Relaxed structures: amorphous Si0.7Ta0.3O1.84N0.2 on GaN

The learned potential PET-MAD made the insulator by melting and quenching. DFT then relaxed each cell, the stacks only partly.

A periodic stack with two interfaces, and hydrogen caps where the channel is cut (Ga120H18N129O75Si26Ta11), relaxed in r2SCAN:
379
Lattice="9.5674 5.5237 0 -9.5674 5.5237 0 0 0 46.4326" pbc="T T T"
Ga -1.639 2.774 0.028
Ga 4.781 8.261 0.043
Ga -3.184 5.533 0.063
Ga 0.016 5.509 0.071
Ga 6.511 5.516 0.088
Ga -1.596 8.25 0.067
Ga 1.588 8.274 0.323
N 3.16 1.872 0.405
N -0.022 1.806 0.559
N -7.947 4.614 0.615
N -4.792 4.589 0.64
N 1.648 4.574 0.616
N 4.832 4.666 0.645
N -1.594 4.632 0.685
N 3.178 7.343 0.686
N -3.207 7.373 0.695
N -0.002 7.358 0.708
N 6.362 7.366 0.69
N -1.503 10.055 0.718
Ga 0.005 1.834 2.523
Ga 3.175 1.857 2.498
Ga -3.187 1.843 2.611
Ga -7.976 4.627 2.592
Ga -4.788 4.603 2.59
Ga -1.596 4.606 2.609
Ga 1.61 4.588 2.553
Ga 4.79 4.616 2.585
Ga 3.2 7.349 2.632
Ga -3.194 7.37 2.61
Ga -0.015 7.359 2.648
Ga -1.572 10.12 2.615
N 0 0 3.237
N -4.784 2.762 3.237
N -1.595 2.762 3.237
N 1.595 2.762 3.237
N 4.784 2.762 3.237
N -6.378 5.524 3.237
N -3.189 5.524 3.237
N 0 5.524 3.237
N 3.189 5.524 3.237
N 6.378 5.524 3.237
N -1.595 8.286 3.237
N 1.595 8.286 3.237
Ga 0 0 5.194
Ga -4.784 2.762 5.194
Ga -1.595 2.762 5.194
Ga 1.595 2.762 5.194
Ga 4.784 2.762 5.194
Ga -6.378 5.524 5.194
Ga -3.189 5.524 5.194
Ga 0 5.524 5.194
Ga 3.189 5.524 5.194
Ga 6.378 5.524 5.194
Ga -1.595 8.286 5.194
Ga 1.595 8.286 5.194
N -3.189 1.841 5.835
N 0 1.841 5.835
N 3.189 1.841 5.835
N -7.973 4.603 5.835
N -4.784 4.603 5.835
N -1.595 4.603 5.835
N 1.595 4.603 5.835
N 4.784 4.603 5.835
N 7.973 4.603 5.835
N -3.189 7.365 5.835
N 0 7.365 5.835
N 3.189 7.365 5.835
Ga -3.189 1.841 7.792
Ga 0 1.841 7.792
Ga 3.189 1.841 7.792
Ga -7.973 4.603 7.792
Ga -4.784 4.603 7.792
Ga -1.595 4.603 7.792
Ga 1.595 4.603 7.792
Ga 4.784 4.603 7.792
Ga 7.973 4.603 7.792
Ga -3.189 7.365 7.792
Ga 0 7.365 7.792
Ga 3.189 7.365 7.792
N 0 0 8.432
N -4.784 2.762 8.432
N -1.595 2.762 8.432
N 1.595 2.762 8.432
N 4.784 2.762 8.432
N -6.378 5.524 8.432
N -3.189 5.524 8.432
N 0 5.524 8.432
N 3.189 5.524 8.432
N 6.378 5.524 8.432
N -1.595 8.286 8.432
N 1.595 8.286 8.432
Ga 0 0 10.389
Ga -4.784 2.762 10.389
Ga -1.595 2.762 10.389
Ga 1.595 2.762 10.389
Ga 4.784 2.762 10.389
Ga -6.378 5.524 10.389
Ga -3.189 5.524 10.389
Ga 0 5.524 10.389
Ga 3.189 5.524 10.389
Ga 6.378 5.524 10.389
Ga -1.595 8.286 10.389
Ga 1.595 8.286 10.389
N -3.189 1.841 11.029
N 0 1.841 11.029
N 3.189 1.841 11.029
N -7.973 4.603 11.029
N -4.784 4.603 11.029
N -1.595 4.603 11.029
N 1.595 4.603 11.029
N 4.784 4.603 11.029
N 7.973 4.603 11.029
N -3.189 7.365 11.029
N 0 7.365 11.029
N 3.189 7.365 11.029
H -3.189 1.841 12.049
H 0 1.841 12.049
H 3.189 1.841 12.049
H -7.973 4.603 12.049
H -1.595 4.603 12.049
H 4.784 4.603 12.049
H -3.189 7.365 12.049
H 0 7.365 12.049
H 3.189 7.365 12.049
H -3.189 1.841 16.009
H 0 1.841 16.009
H 3.189 1.841 16.009
H -7.973 4.603 16.009
H -1.595 4.603 16.009
H 4.784 4.603 16.009
H -3.189 7.365 16.009
H 0 7.365 16.009
H 3.189 7.365 16.009
N -3.189 1.841 17.029
N 0 1.841 17.029
N 3.189 1.841 17.029
N -7.973 4.603 17.029
N -4.784 4.603 17.029
N -1.595 4.603 17.029
N 1.595 4.603 17.029
N 4.784 4.603 17.029
N 7.973 4.603 17.029
N -3.189 7.365 17.029
N 0 7.365 17.029
N 3.189 7.365 17.029
Ga 0 0 17.669
Ga -4.784 2.762 17.669
Ga -1.595 2.762 17.669
Ga 1.595 2.762 17.669
Ga 4.784 2.762 17.669
Ga -6.378 5.524 17.669
Ga -3.189 5.524 17.669
Ga 0 5.524 17.669
Ga 3.189 5.524 17.669
Ga 6.378 5.524 17.669
Ga -1.595 8.286 17.669
Ga 1.595 8.286 17.669
N 0 0 19.626
N -4.784 2.762 19.626
N -1.595 2.762 19.626
N 1.595 2.762 19.626
N 4.784 2.762 19.626
N -6.378 5.524 19.626
N -3.189 5.524 19.626
N 0 5.524 19.626
N 3.189 5.524 19.626
N 6.378 5.524 19.626
N -1.595 8.286 19.626
N 1.595 8.286 19.626
Ga -3.189 1.841 20.266
Ga 0 1.841 20.266
Ga 3.189 1.841 20.266
Ga -7.973 4.603 20.266
Ga -4.784 4.603 20.266
Ga -1.595 4.603 20.266
Ga 1.595 4.603 20.266
Ga 4.784 4.603 20.266
Ga 7.973 4.603 20.266
Ga -3.189 7.365 20.266
Ga 0 7.365 20.266
Ga 3.189 7.365 20.266
N -3.189 1.841 22.223
N 0 1.841 22.223
N 3.189 1.841 22.223
N -7.973 4.603 22.223
N -4.784 4.603 22.223
N -1.595 4.603 22.223
N 1.595 4.603 22.223
N 4.784 4.603 22.223
N 7.973 4.603 22.223
N -3.189 7.365 22.223
N 0 7.365 22.223
N 3.189 7.365 22.223
Ga 0 0 22.863
Ga -4.784 2.762 22.863
Ga -1.595 2.762 22.863
Ga 1.595 2.762 22.863
Ga 4.784 2.762 22.863
Ga -6.378 5.524 22.863
Ga -3.189 5.524 22.863
Ga 0 5.524 22.863
Ga 3.189 5.524 22.863
Ga 6.378 5.524 22.863
Ga -1.595 8.286 22.863
Ga 1.595 8.286 22.863
N 0 0 24.82
N -4.784 2.762 24.82
N -1.595 2.762 24.82
N 1.595 2.762 24.82
N 4.784 2.762 24.82
N -6.378 5.524 24.82
N -3.189 5.524 24.82
N 0 5.524 24.82
N 3.189 5.524 24.82
N 6.378 5.524 24.82
N -1.595 8.286 24.82
N 1.595 8.286 24.82
Ga -1.588 4.609 25.447
Ga 4.786 4.606 25.444
Ga 7.972 4.632 25.413
Ga -3.207 7.367 25.419
Ga 0.026 7.359 25.441
Ga 0.011 1.837 25.5
Ga 3.177 1.839 25.5
Ga -4.791 4.604 25.45
Ga 1.594 4.593 25.53
Ga 3.186 7.359 25.462
Ga 6.372 7.354 25.48
Ga 1.586 10.13 25.481
N 4.787 4.59 27.34
N 7.961 4.654 27.323
N -8.005 4.623 27.415
N -4.768 4.616 27.401
N -1.588 4.633 27.417
N -3.207 7.374 27.384
N 0.036 7.372 27.382
N 3.185 7.351 27.383
N 0 1.841 27.476
N 3.154 1.827 27.462
N 6.375 7.334 27.454
N 1.566 4.579 27.557
Ga -1.583 8.342 27.766
Ga -3.195 5.55 27.904
Ga -1.606 2.758 28.001
Ga 4.749 2.767 28.039
Ga 4.777 8.264 28.041
Ga -6.396 5.515 28.101
Ga 3.22 5.526 28.066
Ga 6.369 5.467 28.073
Ga 9.535 5.507 28.1
Ga -0.008 5.573 28.115
Ga 1.619 8.303 28.071
Ga 1.587 2.713 28.247
O -1.507 8.4 29.597
O -4.949 2.95 29.827
O 4.69 2.928 29.841
O -1.72 3.124 29.808
O 3.6 5.397 29.826
O 6.294 5.021 29.895
O -6.362 5.196 29.881
O 9.105 5.345 29.895
O 1.891 8.412 29.873
O -0.379 5.902 29.966
O 1.464 2.377 30.071
O -2.771 6.008 30.314
Si -6.317 3.649 30.378
Si 4.783 4.451 30.377
Si -1.434 7.042 30.488
Ta -2.033 4.363 31.082
Ta -1.243 9.81 31.217
Si 1.263 2.097 31.618
O -1.36 7.879 31.856
O 4.784 4.473 31.991
O -0.333 2.133 32.15
O -3.458 3.829 32.098
N 3.387 9.051 32.1
O 0.309 9.893 32.289
O -0.762 4.643 32.421
O 7.232 5.183 32.458
O -7.395 6.48 32.454
O 5.259 6.985 32.626
Si -4.701 2.999 32.773
N 1.675 3.314 32.914
Si 5.674 5.454 32.901
Si -0.003 3.406 33.202
Ta 1.838 9.371 33.273
Si 2.574 2.073 33.672
O -5.4 7.741 33.791
O 1.483 7.796 33.827
O -4.695 3.443 34.325
O 5.441 5.121 34.446
O -2.855 7.58 34.581
O -0.608 3.31 34.696
O -6.874 4.626 35
O 1.97 1.581 35.099
O -1 5.811 35.119
Si -4.408 7.462 35.055
Si -5.227 4.421 35.486
O -4.642 5.901 35.458
Si -1.683 7.178 35.626
O 0.275 10.767 35.763
Si -0.864 4.402 35.885
O -0.605 8.355 35.855
Si -7.757 5.753 35.994
O 4.909 3.016 36.213
Ta 5.347 4.945 36.32
O 7.253 4.677 36.516
O 3.395 5.273 36.517
Si -0.765 9.799 36.582
O 5.585 6.811 36.738
O -5.044 3.712 36.875
O -2.13 4.07 36.856
O 0.394 4.482 36.885
O -2.419 6.839 37.039
N -7.049 5.651 37.466
Si 4.926 7.917 37.748
O -0.336 9.828 38.13
O 1.355 2.515 38.197
Ta 3.175 5.573 38.336
Si 0.583 3.904 38.389
Si -2.299 3.942 38.502
N 3.591 7.323 38.547
N 4.896 4.693 38.65
Si -2.08 6.805 38.609
O -0.464 7.113 38.69
O -3.449 2.865 38.772
Ta -7.502 6.546 39.024
O -0.828 3.47 39.051
O 1.516 4.956 39.168
O -2.883 8.039 39.301
N -2.553 5.373 39.428
Si -0.56 10.235 39.687
O 7.493 5.278 39.913
Ta 6.008 4.079 40.001
O -8.938 5.747 40.028
N -6.133 7.324 40.095
Si 0.136 7.448 40.18
O 1.709 7.751 40.442
O -0.521 8.889 40.589
O -0.436 6.179 40.981
Ta -2.082 5.339 41.485
O 5.107 3.637 41.607
Ta 3.371 2.44 41.836
Si 2.198 7.909 41.993
O 2.336 3.995 42.073
O -2.417 7.022 42.204
O -3.835 4.787 42.325
O 3.729 7.471 42.265
O -1.004 4.073 42.43
O -7.365 6.569 42.532
O 1.952 9.417 42.563
O 7.4 4.499 42.742
O 1.326 6.77 42.718
O -1.073 1.489 42.887
O -4.826 7.111 43.006
O 5.808 6.392 43.228
Si -7.553 5.255 43.45
Si 7.36 5.988 43.44
Ta -2.97 8.423 43.434
Si -0.693 2.942 43.627
Ta 1.617 5.107 43.614
Si -4.526 5.589 43.558
Si 4.347 6.911 43.677
N 0.886 3.228 44.308
O -6.039 5.203 44.288
N 3.288 5.689 44.429
O -8.672 5.352 44.576
O -1.869 3.128 44.712
O 5.33 3.389 44.709
O -3.48 5.823 44.728
O 4.505 8.142 44.694
O -1.645 8.152 44.666
O 0.3 5.814 44.766
O 7.621 5.804 45.03
Ga 1.437 2.809 46.128
Ga 9.52 5.511 46.213
Ga 4.835 2.831 46.406
Ga -6.348 5.502 46.373
Ga 3.228 5.531 46.366

A periodic stack with two interfaces, and hydrogen caps where the channel is cut (Ga120H18N129O75Si26Ta11), relaxed in r2SCAN:
379
Lattice="9.5674 5.5237 0 -9.5674 5.5237 0 0 0 45.6439" pbc="T T T"
Ga 1.458 2.771 0.106
Ga 3.229 5.479 0.103
Ga -1.634 8.314 0.065
Ga 1.68 8.27 0.101
Ga -6.415 5.507 0.279
N -0.17 1.831 0.591
N -4.785 4.599 0.57
N -1.641 4.609 0.605
N 7.986 4.618 0.649
N -3.267 7.368 0.596
N 0.016 7.408 0.617
N 6.249 7.376 0.62
N 3.088 1.82 0.683
N 4.843 4.546 0.67
N 1.567 4.631 0.652
N 1.581 10.092 0.695
N 3.161 7.296 0.766
Ga -0.042 1.836 2.555
Ga 3.184 1.855 2.631
Ga -4.76 4.595 2.582
Ga -1.602 4.596 2.552
Ga 1.589 4.618 2.597
Ga 4.805 4.593 2.591
Ga 7.973 4.609 2.585
Ga -3.209 7.361 2.552
Ga 0.003 7.368 2.585
Ga 6.365 7.364 2.564
Ga 1.578 10.119 2.645
Ga 3.191 7.356 2.659
N 0 0 3.237
N -4.784 2.762 3.237
N -1.595 2.762 3.237
N 1.595 2.762 3.237
N 4.784 2.762 3.237
N -6.378 5.524 3.237
N -3.189 5.524 3.237
N 0 5.524 3.237
N 3.189 5.524 3.237
N 6.378 5.524 3.237
N -1.595 8.286 3.237
N 1.595 8.286 3.237
Ga 0 0 5.194
Ga -4.784 2.762 5.194
Ga -1.595 2.762 5.194
Ga 1.595 2.762 5.194
Ga 4.784 2.762 5.194
Ga -6.378 5.524 5.194
Ga -3.189 5.524 5.194
Ga 0 5.524 5.194
Ga 3.189 5.524 5.194
Ga 6.378 5.524 5.194
Ga -1.595 8.286 5.194
Ga 1.595 8.286 5.194
N -3.189 1.841 5.834
N 0 1.841 5.834
N 3.189 1.841 5.834
N -7.973 4.603 5.834
N -4.784 4.603 5.834
N -1.595 4.603 5.834
N 1.595 4.603 5.834
N 4.784 4.603 5.834
N 7.973 4.603 5.834
N -3.189 7.365 5.834
N 0 7.365 5.834
N 3.189 7.365 5.834
Ga -3.189 1.841 7.791
Ga 0 1.841 7.791
Ga 3.189 1.841 7.791
Ga -7.973 4.603 7.791
Ga -4.784 4.603 7.791
Ga -1.595 4.603 7.791
Ga 1.595 4.603 7.791
Ga 4.784 4.603 7.791
Ga 7.973 4.603 7.791
Ga -3.189 7.365 7.791
Ga 0 7.365 7.791
Ga 3.189 7.365 7.791
N 0 0 8.432
N -4.784 2.762 8.432
N -1.595 2.762 8.432
N 1.595 2.762 8.432
N 4.784 2.762 8.432
N -6.378 5.524 8.432
N -3.189 5.524 8.432
N 0 5.524 8.432
N 3.189 5.524 8.432
N 6.378 5.524 8.432
N -1.595 8.286 8.432
N 1.595 8.286 8.432
Ga 0 0 10.389
Ga -4.784 2.762 10.389
Ga -1.595 2.762 10.389
Ga 1.595 2.762 10.389
Ga 4.784 2.762 10.389
Ga -6.378 5.524 10.389
Ga -3.189 5.524 10.389
Ga 0 5.524 10.389
Ga 3.189 5.524 10.389
Ga 6.378 5.524 10.389
Ga -1.595 8.286 10.389
Ga 1.595 8.286 10.389
N -3.189 1.841 11.029
N 0 1.841 11.029
N 3.189 1.841 11.029
N -7.973 4.603 11.029
N -4.784 4.603 11.029
N -1.595 4.603 11.029
N 1.595 4.603 11.029
N 4.784 4.603 11.029
N 7.973 4.603 11.029
N -3.189 7.365 11.029
N 0 7.365 11.029
N 3.189 7.365 11.029
H -3.189 1.841 12.049
H 0 1.841 12.049
H 3.189 1.841 12.049
H -7.973 4.603 12.049
H -1.595 4.603 12.049
H 4.784 4.603 12.049
H -3.189 7.365 12.049
H 0 7.365 12.049
H 3.189 7.365 12.049
H -3.189 1.841 16.009
H 0 1.841 16.009
H 3.189 1.841 16.009
H -7.973 4.603 16.009
H -1.595 4.603 16.009
H 4.784 4.603 16.009
H -3.189 7.365 16.009
H 0 7.365 16.009
H 3.189 7.365 16.009
N -3.189 1.841 17.029
N 0 1.841 17.029
N 3.189 1.841 17.029
N -7.973 4.603 17.029
N -4.784 4.603 17.029
N -1.595 4.603 17.029
N 1.595 4.603 17.029
N 4.784 4.603 17.029
N 7.973 4.603 17.029
N -3.189 7.365 17.029
N 0 7.365 17.029
N 3.189 7.365 17.029
Ga 0 0 17.669
Ga -4.784 2.762 17.669
Ga -1.595 2.762 17.669
Ga 1.595 2.762 17.669
Ga 4.784 2.762 17.669
Ga -6.378 5.524 17.669
Ga -3.189 5.524 17.669
Ga 0 5.524 17.669
Ga 3.189 5.524 17.669
Ga 6.378 5.524 17.669
Ga -1.595 8.286 17.669
Ga 1.595 8.286 17.669
N 0 0 19.626
N -4.784 2.762 19.626
N -1.595 2.762 19.626
N 1.595 2.762 19.626
N 4.784 2.762 19.626
N -6.378 5.524 19.626
N -3.189 5.524 19.626
N 0 5.524 19.626
N 3.189 5.524 19.626
N 6.378 5.524 19.626
N -1.595 8.286 19.626
N 1.595 8.286 19.626
Ga -3.189 1.841 20.266
Ga 0 1.841 20.266
Ga 3.189 1.841 20.266
Ga -7.973 4.603 20.266
Ga -4.784 4.603 20.266
Ga -1.595 4.603 20.266
Ga 1.595 4.603 20.266
Ga 4.784 4.603 20.266
Ga 7.973 4.603 20.266
Ga -3.189 7.365 20.266
Ga 0 7.365 20.266
Ga 3.189 7.365 20.266
N -3.189 1.841 22.223
N 0 1.841 22.223
N 3.189 1.841 22.223
N -7.973 4.603 22.223
N -4.784 4.603 22.223
N -1.595 4.603 22.223
N 1.595 4.603 22.223
N 4.784 4.603 22.223
N 7.973 4.603 22.223
N -3.189 7.365 22.223
N 0 7.365 22.223
N 3.189 7.365 22.223
Ga 0 0 22.863
Ga -4.784 2.762 22.863
Ga -1.595 2.762 22.863
Ga 1.595 2.762 22.863
Ga 4.784 2.762 22.863
Ga -6.378 5.524 22.863
Ga -3.189 5.524 22.863
Ga 0 5.524 22.863
Ga 3.189 5.524 22.863
Ga 6.378 5.524 22.863
Ga -1.595 8.286 22.863
Ga 1.595 8.286 22.863
N 0 0 24.82
N -4.784 2.762 24.82
N -1.595 2.762 24.82
N 1.595 2.762 24.82
N 4.784 2.762 24.82
N -6.378 5.524 24.82
N -3.189 5.524 24.82
N 0 5.524 24.82
N 3.189 5.524 24.82
N 6.378 5.524 24.82
N -1.595 8.286 24.82
N 1.595 8.286 24.82
Ga -3.187 1.84 25.438
Ga 0 1.836 25.424
Ga -4.777 4.6 25.447
Ga -1.598 4.602 25.442
Ga 1.601 4.625 25.45
Ga 4.784 4.611 25.494
Ga 7.973 4.609 25.501
Ga -6.351 7.364 25.476
Ga -3.194 7.379 25.472
Ga -0.004 7.366 25.465
Ga 3.204 7.364 25.495
Ga 1.589 10.116 25.481
N -3.129 1.848 27.339
N 0.059 1.841 27.343
N -4.751 4.628 27.378
N -1.603 4.609 27.374
N 4.811 4.638 27.441
N 1.628 4.659 27.384
N -3.186 7.418 27.43
N -0.008 7.363 27.403
N 7.998 4.62 27.496
N -6.297 7.369 27.476
N 3.271 7.385 27.45
N 1.593 10.089 27.454
Ga 1.639 2.806 27.863
Ga -4.673 2.784 28.048
Ga -1.533 2.765 27.963
Ga -6.369 5.488 28.004
Ga 0.006 5.523 28.035
Ga -3.159 5.566 27.981
Ga 0.032 0.029 28.09
Ga 6.396 5.575 28.1
Ga 1.624 8.219 28.084
Ga -1.568 8.287 28.069
Ga 4.845 2.849 28.174
Ga 3.225 5.545 28.157
O 1.631 2.765 29.712
O -0.343 5.08 29.741
O -1.422 2.346 29.772
O -6.249 5.041 29.832
O 1.483 7.574 29.772
O 0.25 0.277 29.923
N -4.084 3.047 29.88
O -3.406 5.856 29.865
O 6.337 5.95 29.9
O -1.772 8.065 29.919
N 3.186 5.429 30.044
O 5.074 3.3 30.053
Si -2.875 1.908 30.444
Ta -4.708 4.665 30.727
Si 2.195 6.608 30.837
Ta 0.687 1.805 30.868
Si 4.115 4.337 30.967
Si -0.261 5.063 31.325
Ta -2.744 7.336 31.262
O 1.083 5.856 31.796
O 3.062 7.567 31.815
O 3.252 3.277 31.873
N -0.277 3.406 31.901
O -1.588 5.959 31.877
O -4.691 6.647 31.872
O -2.632 2.029 32.046
O -7.493 6.63 32.005
O 4.752 5.191 32.206
O -4.761 3.923 32.46
Si -6.078 7.335 32.502
O -2.452 8.622 32.649
Si 3.774 8.321 33.033
Ta -1.199 2.479 33.323
O 8.556 6.051 33.432
Si 4.665 5.568 33.784
O 2.728 9.269 33.812
O 4.516 7.199 33.935
O 0.061 9.049 33.885
Ta -1.696 9.875 33.95
O 0.585 2.53 34.171
N -5.93 7.44 34.212
O 6.117 5.109 34.325
O -2.152 3.592 34.493
O -3.566 5.853 34.623
O 3.391 4.951 34.655
Si 1.442 8.897 34.72
Si -4.669 6.898 35.234
O 1.748 7.362 35.157
Ta 2.091 2.834 35.268
Si -2.661 4.789 35.462
O 1.033 4.463 35.757
O -1.663 9.498 35.812
O -3.825 8.088 35.907
O 1.456 9.844 36.009
O -1.368 5.535 36.094
O 1.542 1.393 36.235
Ta 2.511 6.015 36.211
O -5.374 6.047 36.474
O -3.595 4.151 36.643
Si -2.866 9.036 36.81
O 3.142 3.371 36.911
Si -0.041 5.026 36.902
N 3.943 6.586 37.194
O 5.894 4.765 37.378
Ta -7.525 5.48 37.423
Si -4.728 4.912 37.523
O 1.007 6.119 37.48
O -6.12 4.218 37.928
O -0.473 3.909 37.967
Si 5.205 6.023 38.114
O -2.235 8.207 38.056
Si 3.311 2.84 38.472
O -9.015 5.253 38.483
O 6.492 6.981 38.544
O -6.92 6.898 38.591
O -4.069 5.568 38.825
O -4.734 8.181 39.021
O 2.506 3.958 39.314
O -1.572 5.912 39.258
Ta -3.107 7.142 39.386
O 7.987 5.032 39.748
O 4.764 5.65 39.672
Si 7.526 6.587 39.721
O 0.517 8.542 39.679
O -0.983 2.213 39.825
Ta -1.105 4.177 39.812
Si -0.006 10.061 39.811
O 2.026 6.335 40.387
Si 1.992 4.727 40.626
O 0.402 4.4 40.794
Si 1.176 7.632 40.871
Si 5.137 6.015 41.172
O -2.781 7.354 41.189
O 0.543 10.589 41.21
O -2.376 4.266 41.288
O 6.68 6.707 41.258
O -0.112 7.189 41.69
O 2.203 8.566 41.743
O 4.241 7.08 41.916
N 2.69 4.105 42.02
O 5.304 4.696 42.051
O 2.074 1.311 42.207
O -4.804 4.019 42.243
Si 0.68 0.505 42.488
O -0.642 1.454 42.455
Si 3.607 8.446 42.522
Si -3.233 4.215 42.7
Ta -1.613 6.847 42.837
Si -2.171 1.43 42.914
Si 2.426 2.694 42.985
Si 4.043 4.422 43.032
N -2.665 2.875 43.645
N -3.064 5.646 43.585
N 3.973 2.897 43.792
O -8.87 5.255 43.897
O 7.035 5.738 43.879
O -0.324 5.891 43.864
O -1.781 8.33 43.874
O 1.182 2.881 43.984
O 3.824 5.663 44.039
O 3.326 8.511 44.14
Ga 4.665 2.741 45.546
Ga -1.799 2.82 45.491
Ga -3.191 5.566 45.478
Ga -0.033 5.535 45.607
Ga 6.39 5.538 45.614
Ga 4.631 8.256 45.599
Ga -0.005 11.034 45.58
